Relaxed structures: Fm-3m Au(110) on I-42d CdSiAs2(101)

6 cells of Au(110) on 2 of CdSiAs2(101), with [1-10] along [010]; the film is strained by +1.5% and +0.6% in the plane and −1.3% along its normal. The learned potential PET-MAD placed the film on the substrate, for up to three pairs of terminations. DFT then relaxed up to 6 Å on each side of the interface, with the rest of the substrate held and the rest of the film rigid, and the same atoms of each slab alone.

The interface (As40Au48Cd20Si20), relaxed in r2SCAN+rVV10:
128
Lattice="5.8999 0 0 0 12.4103 0 0 0 50.4" pbc="T T F"
As 0.9 6.639 6.699
Cd 2.827 5.122 7.173
Cd 2.498 8.332 7.974
As 1.248 10.627 8.263
As 4.672 3.935 8.421
Si 0.032 5.946 8.77
As 1.67 1.82 9.183
Si 2.625 12.159 9.345
As 4.634 7.859 9.463
Si 3.009 3.571 10.104
Si 5.855 9.783 10.066
As 1.493 5.361 10.566
As 4.479 11.655 10.588
Cd 0.1 1.312 11.313
Cd 2.928 7.386 11.427
As 1.22 9.309 12.025
As 4.198 3.092 12.068
Cd 0 4.995 12.689
Cd 2.95 11.2 12.689
As 1.475 0.805 13.548
As 4.425 7.01 13.548
Si 2.95 2.593 13.987
Si 0 8.799 13.987
As 1.713 4.495 14.636
As 4.663 10.7 14.636
Si 0 0.192 15.285
Si 2.95 6.397 15.285
As 4.425 1.981 15.724
As 1.475 8.186 15.724
Cd 0 3.996 16.582
Cd 2.95 10.201 16.582
As 4.186 5.898 17.231
As 1.237 12.103 17.231
Cd 2.95 1.594 17.88
Cd 0 7.8 17.88
As 1.475 3.61 18.738
As 4.425 9.815 18.738
Si 2.95 5.398 19.178
Si 0 11.603 19.178
As 4.663 1.095 19.826
As 1.713 7.3 19.826
Si 0 2.997 20.475
Si 2.95 9.202 20.475
As 4.425 4.785 20.914
As 1.475 10.991 20.914
Cd 2.95 0.596 21.773
Cd 0 6.801 21.773
As 1.237 2.497 22.422
As 4.186 8.703 22.422
Cd 2.95 4.399 23.07
Cd 0 10.604 23.07
As 4.425 0.209 23.929
As 1.475 6.415 23.929
Si 0 1.998 24.368
Si 2.95 8.203 24.368
As 4.663 3.9 25.017
As 1.713 10.105 25.017
Si 0 5.802 25.666
Si 2.95 12.007 25.666
As 1.475 1.385 26.105
As 4.425 7.59 26.105
Cd 2.95 3.4 26.963
Cd 0 9.605 26.963
As 1.191 5.268 27.63
As 4.248 11.533 27.596
Cd 2.84 7.206 28.2
Cd 0.068 0.977 28.322
As 1.552 9.332 29.045
As 4.442 2.989 29.082
Si 5.871 4.792 29.626
Si 3.075 11.058 29.578
As 4.621 6.742 30.094
As 1.746 0.461 30.312
Si 0.069 8.584 30.695
Si 2.9 2.514 30.8
As 1.756 4.558 31.171
As 4.469 10.303 31.427
Cd 0.962 11.299 32.355
Au 3.947 7.11 32.461
Au 1.105 7.83 32.633
As 4.301 2.515 32.702
Cd 5.383 5.021 33.474
Au 3.035 9.636 33.493
Au 2.212 5.269 33.717
Au 5.723 0.886 33.837
Au 2.59 0.996 33.865
Au 1.197 11.291 35.143
Au 0.983 3.166 35.217
Au 3.848 3.287 35.196
Au 3.99 7.3 35.152
Au 4.151 11.437 35.243
Au 1.002 7.31 35.279
Au 2.583 9.355 36.545
Au 5.512 9.361 36.542
Au 5.437 5.237 36.578
Au 2.534 1.091 36.706
Au 5.492 1.117 36.664
Au 2.478 5.272 36.654
Au 3.998 3.192 38.038
Au 4.018 7.333 38.03
Au 1.058 11.405 38.03
Au 1.034 3.192 38.074
Au 1.049 7.328 38.083
Au 4.028 11.42 38.072
Au 2.528 1.111 39.501
Au 5.478 1.111 39.501
Au 2.528 5.248 39.501
Au 5.478 5.248 39.501
Au 2.528 9.385 39.501
Au 5.478 9.385 39.501
Au 1.054 3.179 40.887
Au 4.005 3.179 40.887
Au 1.054 7.315 40.887
Au 4.005 7.315 40.887
Au 1.054 11.452 40.887
Au 4.005 11.452 40.887
Au 2.529 1.108 42.472
Au 5.479 1.108 42.472
Au 2.529 5.245 42.472
Au 5.479 5.245 42.472
Au 2.529 9.381 42.472
Au 5.479 9.381 42.472
Au 1.056 3.176 43.687
Au 4.006 3.176 43.687
Au 1.056 7.313 43.687
Au 4.006 7.313 43.687
Au 1.056 11.45 43.687
Au 4.006 11.45 43.687

The strained slab of Fm-3m Au(110) alone (Au48), relaxed in r2SCAN+rVV10:
48
Lattice="5.8999 0 0 0 12.4103 0 0 0 23.04" pbc="T T F"
Au 2.568 1.093 6.643
Au 5.519 1.092 6.643
Au 2.569 5.228 6.644
Au 5.519 5.229 6.643
Au 2.569 9.368 6.644
Au 5.517 9.368 6.644
Au 4.042 3.159 7.85
Au 1.092 7.297 7.848
Au 4.042 7.296 7.848
Au 1.091 3.159 7.851
Au 1.091 11.434 7.851
Au 4.041 11.435 7.853
Au 2.553 1.087 9.428
Au 5.503 1.086 9.428
Au 2.555 5.223 9.428
Au 5.505 5.223 9.428
Au 2.555 9.359 9.428
Au 5.505 9.359 9.428
Au 1.076 3.154 10.797
Au 4.026 3.154 10.797
Au 1.076 7.29 10.796
Au 4.026 7.29 10.797
Au 1.076 11.427 10.797
Au 4.026 11.427 10.797
Au 2.547 1.085 12.257
Au 5.497 1.085 12.257
Au 2.547 5.222 12.257
Au 5.497 5.222 12.257
Au 2.547 9.358 12.257
Au 5.497 9.358 12.257
Au 1.073 3.152 13.643
Au 4.024 3.152 13.643
Au 1.073 7.289 13.643
Au 4.024 7.289 13.643
Au 1.073 11.426 13.643
Au 4.024 11.426 13.643
Au 2.548 1.081 15.228
Au 5.498 1.081 15.228
Au 2.548 5.218 15.228
Au 5.498 5.218 15.228
Au 2.548 9.355 15.228
Au 5.498 9.355 15.228
Au 1.075 3.15 16.443
Au 4.025 3.15 16.443
Au 1.075 7.287 16.443
Au 4.025 7.287 16.443
Au 1.075 11.424 16.443
Au 4.025 11.424 16.443
